Relaxed structures: Cs2VI5Br

In Cs2VI5Br, every Cs atom was replaced by K, Rb or Tl. Each began in the structure of Cs2VI5Br, and the atoms and the lattice relaxed within its symmetry.

Cs2VI5Br (I4mm), spin-polarized, relaxed in r2SCAN (VASP):
{"group": "I4mm", "cell": {"a": 8.364, "c": 10.831}, "sites": [["Br", "2a", 0, 0, 0.7714], ["Cs", "4b", 0, 0.5, 0.2489], ["I", "2a", 0, 0, 0.2423], ["I", "8c", 0.2346, 0.2346, 0.9986], ["V", "2a", 0, 0, 0.9943]]}

Cs2VI5Br (I4mm), spin-polarized, relaxed in PBEsol (VASP) (doubtful: it relaxed to a cell whose proportions differ from the given one's by over 8%):
{"group": "I4mm", "cell": {"a": 7.862, "c": 11.174}, "sites": [["Br", "2a", 0, 0, 0.2254], ["Cs", "4b", 0, 0.5, 0.2506], ["I", "2a", 0, 0, 0.7627], ["I", "8c", 0.2433, 0.2433, 0.001], ["V", "2a", 0, 0, 0.0066]]}

Cs2VI5Br (I4mm), spin-polarized, relaxed in HSE06 (VASP):
{"group": "I4mm", "cell": {"a": 8.425, "c": 11.063}, "sites": [["Br", "2a", 0, 0, 0.7767], ["Cs", "4b", 0, 0.5, 0.2492], ["I", "2a", 0, 0, 0.2364], ["I", "8c", 0.2303, 0.2303, 0.9988], ["V", "2a", 0, 0, 0.9934]]}

K2VI5Br (I4mm), spin-polarized, unstable to distortion according to a learned potential, relaxed in PBEsol (VASP):
{"group": "I4mm", "cell": {"a": 8.338, "c": 9.167}, "sites": [["Br", "2a", 0, 0, 0.7365], ["I", "2a", 0, 0, 0.2783], ["I", "8c", 0.2334, 0.2334, 0.9983], ["K", "4b", 0, 0.5, 0.2482], ["V", "2a", 0, 0, 0.9958]]}

K2VI5Br (I4mm), spin-polarized, unstable to distortion according to a learned potential, relaxed in HSE06 (VASP):
{"group": "I4mm", "cell": {"a": 8.387, "c": 10.151}, "sites": [["Br", "2a", 0, 0, 0.7597], ["I", "2a", 0, 0, 0.2531], ["I", "8c", 0.2319, 0.2319, 0.9983], ["K", "4b", 0, 0.5, 0.2501], ["V", "2a", 0, 0, 0.9937]]}

Rb2VI5Br (I4mm), spin-polarized, relaxed in PBEsol (VASP):
{"group": "I4mm", "cell": {"a": 8.137, "c": 10.022}, "sites": [["Br", "2a", 0, 0, 0.7559], ["I", "2a", 0, 0, 0.2575], ["I", "8c", 0.2381, 0.2381, 0.9986], ["Rb", "4b", 0, 0.5, 0.2486], ["V", "2a", 0, 0, 0.9949]]}

Rb2VI5Br (I4mm), spin-polarized, relaxed in HSE06 (VASP):
{"group": "I4mm", "cell": {"a": 8.365, "c": 10.608}, "sites": [["Br", "2a", 0, 0, 0.7684], ["I", "2a", 0, 0, 0.2447], ["I", "8c", 0.2321, 0.2321, 0.9987], ["Rb", "4b", 0, 0.5, 0.2494], ["V", "2a", 0, 0, 0.9934]]}

Tl2VI5Br (I4mm), spin-polarized, unstable to distortion according to a learned potential, relaxed in PBEsol (VASP):
{"group": "I4mm", "cell": {"a": 8.282, "c": 8.794}, "sites": [["Br", "2a", 0, 0, 0.7255], ["I", "2a", 0, 0, 0.2878], ["I", "8c", 0.233, 0.233, 0.9982], ["Tl", "4b", 0, 0.5, 0.2494], ["V", "2a", 0, 0, 0.9952]]}

Tl2VI5Br (I4mm), held on the lattice of Cs2VI5Br, spin-polarized, relaxed in r2SCAN (VASP):
{"group": "I4mm", "cell": {"a": 8.363, "c": 10.831}, "sites": [["Br", "2a", 0, 0, 0.7587], ["I", "2a", 0, 0, 0.223], ["I", "8c", 0.236, 0.236, 0.982], ["Tl", "4b", 0, 0.5, 0.3057], ["V", "2a", 0, 0, 0.9787]]}

Tl2VI5Br (I4mm), held on the lattice of Cs2VI5Br, spin-polarized, relaxed in PBEsol (VASP) (doubtful: it relaxed to a cell whose proportions differ from the given one's by over 8%):
{"group": "I4mm", "cell": {"a": 7.863, "c": 11.173}, "sites": [["Br", "2a", 0, 0, 0.2359], ["I", "2a", 0, 0, 0.7814], ["I", "8c", 0.2441, 0.2441, 0.0175], ["Tl", "4b", 0, 0.5, 0.196], ["V", "2a", 0, 0, 0.0208]]}

Tl2VI5Br (I4mm), held on the lattice of Cs2VI5Br, spin-polarized, relaxed in HSE06 (VASP):
{"group": "I4mm", "cell": {"a": 8.423, "c": 11.071}, "sites": [["Br", "2a", 0, 0, 0.7623], ["I", "2a", 0, 0, 0.2148], ["I", "8c", 0.2318, 0.2318, 0.9805], ["Tl", "4b", 0, 0.5, 0.3127], ["V", "2a", 0, 0, 0.9757]]}
